Relaxed structures: amorphous Si36Ca35Al29 oxide

A learned potential made each cell by melting and quenching, and DFT then relaxed it at 0 K.

A cell of the glass, with its volume free (Al12Ca14O60Si14), relaxed in r2SCAN+rVV10:
100
Lattice="10.8597 0 0 0 10.8597 0 0 0 10.8597" pbc="T T T"
O 10.632 5.853 -0.001
O 0.373 1.527 0.065
Ca 7.013 6.337 0.09
O 8.823 2.613 0.191
O 3.874 4.398 0.305
O 9.945 8.456 0.28
Si 10.406 2.914 0.367
Al 4.493 2.709 0.482
O 3.041 1.63 0.74
O 6.075 1.851 0.68
Ca 6.357 10.393 0.693
O 1.763 10.427 0.755
Si 10.241 7.015 1.022
Al 7.476 2.652 1.344
O 3.532 7.713 1.388
Ca 2.353 5.556 1.598
O 10.8 3.636 1.711
O 6.786 4.268 1.735
O 8.251 10.585 1.688
O 8.844 6.517 1.755
O 6.468 7.858 1.822
O 4.383 10.18 1.927
Al 2.849 0.226 2.08
O 0.504 7.098 2.159
Ca 0.081 9.588 2.213
Si 3.645 8.848 2.542
O 4.618 2.892 2.597
Al 7.913 7.59 2.85
O 8.086 2.101 2.913
Si 5.675 4.121 2.926
Si 8.558 0.53 3.032
O 4.773 5.496 3.015
Al 5.518 7.073 3.102
O 2.271 9.504 3.084
O 2.522 1.337 3.348
O 10.138 0.486 3.383
Ca 0.557 2.286 3.407
Ca 10.355 5.254 3.449
O 1.651 4.601 3.514
O 9.193 8.596 3.464
O 4.323 8.126 3.831
Al 3.95 2.033 4.053
O 6.924 6.866 4.145
O 7.613 10.802 4.289
O 6.275 3.81 4.385
O 4.685 0.642 4.849
O 10.196 3.37 4.935
Si 9.795 8.332 4.948
Al 2.491 4.493 4.98
O 9.951 6.74 5.156
Ca 2.348 8.152 5.239
O 3.518 3.138 5.329
O 0.291 9.123 5.251
Ca 7.959 2.905 5.525
Ca 5.515 5.459 5.629
O 3.186 5.902 5.708
Si 7.766 10.389 5.835
O 8.647 8.99 6.022
Si 4.939 0.226 6.346
Si 10.834 3.23 6.441
O 1.318 4.266 6.415
O 6.234 10.042 6.455
O 8.498 0.729 6.618
O 0.6 1.803 6.906
O 7.229 4.969 6.887
Ca 10.608 10.475 7.01
Ca 9.104 6.245 7.106
O 3.659 10.323 7.125
O 5.202 1.554 7.245
Al 2.156 5.692 7.31
O 1.98 7.416 7.278
O 9.58 3.633 7.375
Ca 2.987 2.668 7.647
O 3.319 4.836 8.314
O 0.425 5.78 8.314
O 1.34 9.557 8.348
Al 7.355 4.324 8.496
O 7.165 2.563 8.574
O 10.021 7.975 8.552
Ca 5.839 8.888 8.624
Si 2.785 10.185 8.552
Al 0.95 7.753 8.652
Si 5.825 1.648 8.83
Ca 9.201 1.684 8.803
O 2.377 0.822 9.169
O 8.735 5.251 9.249
O 9.442 10.403 9.227
O 6.143 0.141 9.281
O 4.584 2.445 9.499
O 6.117 4.864 9.535
Si 10.357 5.113 9.457
O 3.755 9.421 9.595
Al 4.414 5.177 9.657
Si 9.209 8.887 9.665
O 10.835 3.601 9.788
O 4.708 6.962 9.847
O 7.663 8.36 9.777
O 1.803 7.389 10.129
Al 3.38 7.91 10.479
Si 1.851 0.914 10.728

A cell of the glass, with its volume free (Al12Ca14O62Si15), relaxed in r2SCAN+rVV10:
103
Lattice="11.0338 0 0 0 11.0338 0 0 0 11.0338" pbc="T T T"
O 10.876 4.954 0.342
Ca 6.451 8.619 0.421
O 9.233 7.153 0.585
O 3.672 3.587 0.68
O 10.305 9.666 0.657
Ca 0.135 2.642 0.841
Ca 2.142 5.528 1.082
Si 5.24 3.593 1.189
Si 9.81 5.745 1.203
Al 2.81 0.15 1.282
O 8.421 4.918 1.43
O 1.946 9.676 1.402
Al 5.638 0.698 1.479
O 9.467 1.379 1.512
O 7.246 0.035 1.645
O 5.751 4.955 1.9
O 1.799 1.36 2.074
O 5.606 2.316 2.126
O 4.3 10.876 2.143
O 5.551 8.168 2.4
O 1.183 3.91 2.539
Si 8.451 0.697 2.578
Al 7.265 5.184 2.725
O 10.53 6.047 2.673
O 2.73 6.654 2.745
Ca 0.112 10.109 2.704
Ca 3.361 8.669 2.867
Al 2.158 2.586 3.303
O 7.648 6.825 3.376
Si 0.154 4.734 3.492
O 9.129 10.58 3.472
O 7.872 1.749 3.737
O 3.619 3.357 3.723
O 9.936 3.765 3.73
Si 6.226 7.581 3.706
O 7.263 4.339 4.342
Ca 3.193 5.442 4.483
O 5.35 6.43 4.487
Ca 5.37 2.359 4.59
Al 8.594 3.135 4.592
O 0.132 8.765 4.623
Ca 9.781 6.973 4.745
O 0.832 5.308 4.808
O 1.374 2.19 4.881
O 6.386 8.741 4.863
Al 6.29 5.364 5.522
Ca 8.763 0.3 5.569
O 3.738 8.872 5.757
O 2.302 10.937 5.84
Si 5.33 9.196 6.007
O 5.425 10.829 5.989
Si 2.127 1.481 6.13
O 9.154 2.55 6.132
O 5.202 4.233 6.145
Si 0.006 9.217 6.175
O 3.615 2.074 6.347
O 9.586 5.301 6.304
Ca 0.247 3.91 6.543
O 10.566 10.684 6.476
O 7.274 6.368 6.573
O 6.76 1.918 6.702
Si 2.718 9.697 6.807
O 9.997 8.091 6.872
O 1.378 8.826 7.036
Si 6.316 0.466 7.219
Al 4.115 3.485 7.239
O 2.785 4.647 7.291
Si 8.427 5.522 7.364
O 5.639 8.552 7.445
O 7.591 10.543 7.402
O 1.262 1.819 7.478
Al 8.391 2.605 7.786
Ca 7.808 8.426 8.047
O 7.743 4.244 8.065
O 0.879 6.062 8.069
O 3.403 7.135 8.335
Al 10.59 7.122 8.26
O 3.235 10.173 8.267
Si 2.45 5.83 8.384
O 5.268 0.6 8.481
O 10.145 2.835 8.516
O 8.987 6.408 8.633
Si 0.43 1.964 8.897
O 4.418 3.017 8.938
Al 4.887 7.847 8.902
O 7.616 1.816 9.203
Si 4.287 10.787 9.598
Al 5.923 2.087 9.662
O 10.776 8.154 9.662
O 11.008 0.678 9.754
O 6.175 7.033 9.751
O 1.49 2.763 9.888
O 2.704 5.202 9.866
Al 3.089 3.489 10.043
O 4.8 9.28 10.011
Ca 7.382 5.223 10.217
O 8.294 9.131 10.166
Ca 1.208 9.865 10.2
O 3.007 0.274 10.514
Ca 8.836 0.379 10.535
O 5.409 0.725 10.756
Si 9.655 8.517 10.808
O 6.139 3.426 10.852

A cell of the glass, with its volume free (Al12Ca15O63Si15), relaxed in r2SCAN+rVV10:
105
Lattice="11.2242 0 0 0 11.2242 0 0 0 11.2242" pbc="T T T"
Si 2.716 2.581 0.035
O 0.906 5.147 0.312
O 3.581 6.124 0.781
O 4.666 8.531 0.756
O 9.205 1.799 0.944
Ca 9.321 7.866 0.947
O 9.641 5.12 0.99
O 5.886 2.671 1.21
O 7.799 9.716 1.222
O 1.908 10.844 1.165
O 10.899 9.414 1.263
O 2.096 8.173 1.446
Si 3.573 7.521 1.54
O 2.933 2.986 1.59
Ca 7.9 3.686 1.673
Si 1.188 9.508 1.779
Ca 9.529 11.103 2.03
Ca 0.117 3.945 2.244
Al 4.625 3.034 2.351
Ca 6.118 9.153 2.595
O 6.913 6.856 2.944
O 4.245 7.41 3.005
O 11.188 1.699 3.096
O 5.112 4.498 3.131
O 9.493 7.544 3.146
Ca 1.995 0.84 3.196
O 4.019 10.241 3.207
O 1.207 9.738 3.374
O 4.233 1.679 3.48
O 9.321 3.525 3.533
Al 5.381 6.124 3.506
O 6.381 0.025 3.573
Si 4.8 0.229 3.897
O 8.916 0.894 4.045
Si 8.163 7.195 3.963
Si 9.97 2.154 4.055
O 0.729 4.723 4.215
Ca 11.183 8.177 4.435
O 7.653 8.694 4.599
Al 7.376 0.706 4.806
O 1.866 7.016 4.914
Ca 2.906 8.984 4.888
O 8.38 6.135 5.123
Si 1.672 5.463 5.273
O 5.336 6.371 5.269
O 1.869 1.097 5.527
O 6.648 2.087 5.548
O 3.172 4.704 5.538
O 4.595 11.191 5.517
O 10.415 2.38 5.632
Ca 9.967 4.687 5.855
O 0.955 9.562 5.931
Si 4.567 5.276 6.133
Si 8.003 9.244 6.122
O 9.642 9.154 6.239
O 7.625 10.859 6.2
Al 3.309 0.794 6.444
Al 0.465 1.495 6.464
O 5.681 4.201 6.679
Si 5.702 2.542 6.792
O 0.973 5.266 6.754
O 4.071 2.31 6.886
Si 10.979 9.855 6.937
O 10.64 0.21 7.083
Ca 7.338 6.119 7.105
O 7.037 8.561 7.193
Ca 8.667 1.623 7.487
O 8.557 3.85 7.478
O 4.152 5.933 7.577
O 9.522 6.807 7.681
Ca 5.699 10.476 7.651
O 3.305 10.805 7.677
O 2.696 8.211 7.785
O 0.995 2.285 7.942
Ca 2.469 3.919 7.909
O 6.286 1.704 8.061
Ca 0.406 6.925 8.217
O 0.302 9.213 8.329
Si 3.487 7.049 8.535
Al 2.069 9.812 8.474
Al 8.653 4.301 9.152
Al 8.918 7.183 9.27
Al 0.492 1.523 9.447
O 7.814 5.814 9.447
O 2.376 6.208 9.385
O 9.982 1.472 9.521
O 4.691 7.643 9.452
O 1.353 11.21 9.49
O 10.355 4.367 9.68
O 8.391 8.64 10.035
O 3.159 9.632 10.119
O 5.815 9.972 10.082
O 7.952 3.011 10.202
O 7.787 0.428 10.336
O 3.142 3.817 10.272
O 10.402 6.865 10.344
Ca 5.849 1.871 10.401
Si 4.615 8.947 10.41
Si 8.821 1.677 10.628
Al 7.525 9.948 10.732
O 3.621 1.265 10.833
Al 2.483 11.148 10.805
Si 10.61 5.341 10.94
Al 2.516 5.356 10.917
O 1.18 2.173 10.952

A cell of the glass, with its volume free (Al12Ca14O62Si15), relaxed in r2SCAN+rVV10:
103
Lattice="11.2469 0 0 0 11.2469 0 0 0 11.2469" pbc="T T T"
O 10.042 2.855 0.006
O 0.745 9.265 0.126
Ca 6.371 4.128 0.182
O 6.879 10.797 0.519
O 2.581 4.211 1.095
O 5.606 7.714 1.111
O 7.895 2.707 1.302
O 3.93 0.902 1.553
Si 9.455 3.024 1.561
Ca 3.231 7.339 1.609
O 9.094 11.145 1.636
Si 0.862 9.516 1.728
Si 7.661 10.478 1.932
O 7.522 6.234 2.037
O 9.818 4.489 2.133
O 7.822 8.874 2.084
O 2.411 9.274 2.144
O 5.091 4.037 2.227
Si 6.78 7.654 2.226
O 0.602 11.061 2.193
Ca 5.914 1.848 2.289
Si 3.488 4.071 2.428
O 10.968 8.603 2.397
O 10.316 2.061 2.532
Al 10.314 0.336 2.839
Al 8.796 5.559 3.016
Ca 2.72 0.171 3.188
O 3.334 5.549 3.232
O 6.889 11.122 3.199
O 2.927 2.967 3.478
O 6.058 7.74 3.672
O 1.418 7.042 3.771
Al 11.049 7.653 3.823
Ca 0.347 3.399 4.009
O 9.764 6.516 4.069
O 7.748 4.808 4.256
Ca 5.509 5.5 4.285
O 9.672 10.946 4.38
O 4.79 1.216 4.486
O 7.199 2.234 4.46
O 0.895 1.279 4.618
Si 2.387 6.05 4.556
Al 6.442 0.575 4.841
Al 3.93 2.642 4.976
O 9.661 3.101 5.133
Si 8.078 3.42 5.1
Al 6.458 8.66 5.125
O 10.891 8.709 5.23
O 1.633 4.872 5.325
O 8.204 8.773 5.287
Si 9.569 9.662 5.388
O 5.582 10.142 5.366
O 3.493 6.77 5.492
O 4.649 4.058 5.611
O 2.638 10.959 5.84
Si 1.711 1.079 5.992
Ca 8.385 6.376 6.016
Ca 9.824 1.18 6.299
O 2.736 2.305 6.275
O 6.064 7.38 6.273
O 7.407 0.564 6.428
Al 4.253 10.541 6.496
O 7.764 3.987 6.624
Al 4.394 7.47 6.833
O 9.741 10.216 6.898
Ca 3.07 4.452 7.123
Ca 0.815 9.593 7.107
O 0.655 0.866 7.193
O 3.776 9.042 7.299
O 5.061 0.414 7.592
Si 6.635 0.678 7.862
O 8.837 6.738 8.091
O 3.96 6.431 8.151
Al 7.999 3.468 8.257
O 7.1 2.045 8.612
Ca 8.767 9.02 8.591
O 9.71 3.046 8.694
O 10.897 8.618 8.965
O 7.185 10.852 9.031
O 1.53 10.348 9.177
Ca 0.88 1.225 9.372
O 7.657 4.698 9.45
Si 8.627 6.034 9.517
O 3.266 4.522 9.584
Ca 3.358 9.165 9.608
Si 3.879 6.017 9.721
O 5.675 8.757 9.824
O 0.796 3.58 9.869
Si 0.184 9.766 9.944
Si 10.447 3.8 9.958
O 10.375 11.021 10.027
O 10.02 5.357 10.114
Al 6.007 10.385 10.303
O 5.372 5.89 10.361
O 4.41 11.072 10.401
O 7.925 7.15 10.472
O 2.741 1.889 10.592
O 3.083 7.105 10.603
Ca 8.559 0.939 10.727
Al 2.349 3.594 10.724
Al 6.201 7.388 10.71
O 5.385 2.212 11.138
Si 4.116 1.218 11.234

A cell of the glass, with its volume free (Al12Ca14O60Si14), relaxed in r2SCAN+rVV10:
100
Lattice="10.913 0 0 0 10.913 0 0 0 10.913" pbc="T T T"
Si 7.476 7.887 0.085
O 8.781 6.877 0.238
O 8.879 0.927 0.274
O 0.802 6.553 0.281
O 4.295 2.906 0.41
O 1.738 4.041 0.423
O 7.426 4.445 0.414
Si 0.473 5.029 0.518
Al 1.843 10.054 0.674
O 5.435 0.602 0.821
O 6.32 7.721 1.092
Si 8.579 10.505 1.144
Ca 4.165 7.386 1.442
O 1.167 0.61 1.466
Ca 10.608 7.893 1.667
O 1.947 8.664 1.663
O 10.65 4.817 1.943
Si 6.803 4.577 1.962
O 5.31 5.137 2.144
O 9.762 9.938 2.06
O 7.37 10.653 2.249
Si 5.722 10.812 2.223
O 6.878 2.919 2.362
Ca 3.656 3.602 2.49
O 4.852 9.514 2.598
Si 1.29 1.218 2.99
O 0.181 2.461 2.999
O 7.759 5.28 3.035
O 2.773 1.7 3.304
Si 0.315 4.097 3.332
O 5.515 0.934 3.489
O 1.842 4.51 3.566
O 0.471 7.328 3.733
Ca 2.052 8.991 3.733
Si 6.393 2.295 3.823
O 3.678 7.259 3.821
Ca 9.302 0.16 4.006
O 0.835 0.091 4.078
Al 4.84 8.541 4.073
O 5.262 3.267 4.429
O 10.204 4.578 4.48
Al 8.671 5.384 4.487
O 6.253 7.713 4.475
O 8.86 7.234 4.622
Ca 5.546 5.576 4.727
O 7.615 1.768 4.779
Si 10.408 7.699 4.935
Ca 3.873 1.376 5.229
Ca 2.142 6.124 5.166
O 10.36 9.287 5.222
O 4.106 9.694 5.181
Al 7.552 8.283 5.398
O 7.69 10.009 5.418
O 7.641 4.925 5.811
Al 0.534 10.632 5.952
O 10.44 1.179 6.072
O 1.96 8.391 6.056
Al 7.325 0.61 6.173
O 10.795 6.847 6.278
O 2.298 0.058 6.381
Si 3.1 9.492 6.452
O 4.217 5.644 6.646
O 5.732 1.076 6.694
O 1.929 4.399 6.8
O 7.264 7.504 6.932
O 4.122 2.934 7.179
Al 7.908 4.198 7.345
O 9.443 3.331 7.447
Si 3.421 4.435 7.397
Si 9.782 1.721 7.461
Al 0.325 8.097 7.508
O 8.378 0.855 7.585
O 0.311 9.845 7.581
Si 5.442 2.195 7.845
Ca 0.162 5.059 7.853
O 3.71 9.273 7.891
O 6.64 3.276 8.092
Si 8.079 7.236 8.259
O 9.481 8.005 8.347
Ca 4.514 7.264 8.543
O 8.333 5.564 8.592
O 1.19 7.038 8.563
Ca 2.05 0.018 8.737
O 10.672 1.367 8.773
O 3.475 4.696 9.011
Ca 9.64 10.197 9.173
O 5.191 1.47 9.254
O 6.981 7.618 9.429
O 2.456 1.984 9.778
Al 1.682 7.669 10.121
Al 3.06 3.547 10.251
O 10.261 4.499 10.314
O 3.367 7.424 10.33
O 0.824 9.316 10.291
Al 8.665 5.293 10.425
Al 4.055 1.196 10.651
O 3.194 10.606 10.701
Ca 0.193 2.059 10.845
Ca 6.797 2.196 10.853
O 8.181 9.386 10.904
